Relaxed surfaces of Ga2InO6Al (C2/m)

Miller indices refer to the conventional cell with roughly a = 12.4 Å, b = 3.1 Å, c = 11.9 Å, beta = 103.6°. A slab's termination, or an adsorbate's site, needn't be the most stable one. Unless it was free, the lattice is the bulk crystal's, which may come from another functional.

A (100) slab (4 Al, 8 Ga, 4 In and 24 O atoms), relaxed in PBEsol:
40
Lattice="3.0891 0 0 0 11.8842 0 0 0 24.7123" pbc="T T F"
O 0 0.072 7.069
O 0 2.933 7.251
O 0 8.573 7.336
In 1.545 1.487 7.465
O 0 6.203 7.517
Al 1.545 7.404 7.703
Ga 0 10.324 7.978
Ga 0 4.495 8.277
O 1.545 10.392 9.016
O 1.545 4.441 9.321
O 1.545 7.513 9.518
O 1.545 1.46 9.573
Ga 0 7.343 10.531
Ga 0 1.529 10.583
In 1.545 10.417 11.143
Al 1.545 4.522 11.199
O 0 3.232 11.338
O 0 5.687 11.273
O 0 8.909 11.545
O 0 11.794 11.462
O 1.545 1.561 13.25
O 1.545 4.447 13.167
O 1.545 7.669 13.439
O 1.545 10.124 13.374
Al 0 8.834 13.514
In 0 2.939 13.57
Ga 1.545 11.826 14.129
Ga 1.545 6.013 14.181
O 0 0.012 15.139
O 0 5.843 15.194
O 0 8.915 15.391
O 0 2.964 15.697
Ga 1.545 8.861 16.435
Ga 1.545 3.032 16.735
Al 0 5.952 17.009
O 1.545 7.153 17.195
In 0 11.869 17.247
O 1.545 4.783 17.376
O 1.545 10.422 17.461
O 1.545 1.4 17.643
